Relaxed structures from a DFT study of gaseous OsO4; name: osmium tetroxide

They can include metastable forms and fragments. An ion may have rearranged or come apart. Learned potentials proposed many of the starting structures.

The cation of OsO4 (4 O and 1 Os atoms, charge +1, doublet), relaxed in ωB97X-D3(BJ):
5
pbc="F F F"
Os 0.007 0.022 0.068
O 0.863 -1.418 -0.202
O -0.708 0.319 -1.563
O 1.024 1.261 0.496
O -1.186 -0.184 1.201

The anion of OsO4 (4 O and 1 Os atoms, charge -1, doublet), relaxed in ωB97X-D3(BJ):
5
pbc="F F F"
Os 0 0 0
O 1.392 -0.908 -0.492
O 0.227 1.708 0.185
O -0.443 -0.601 1.564
O -1.176 -0.199 -1.257
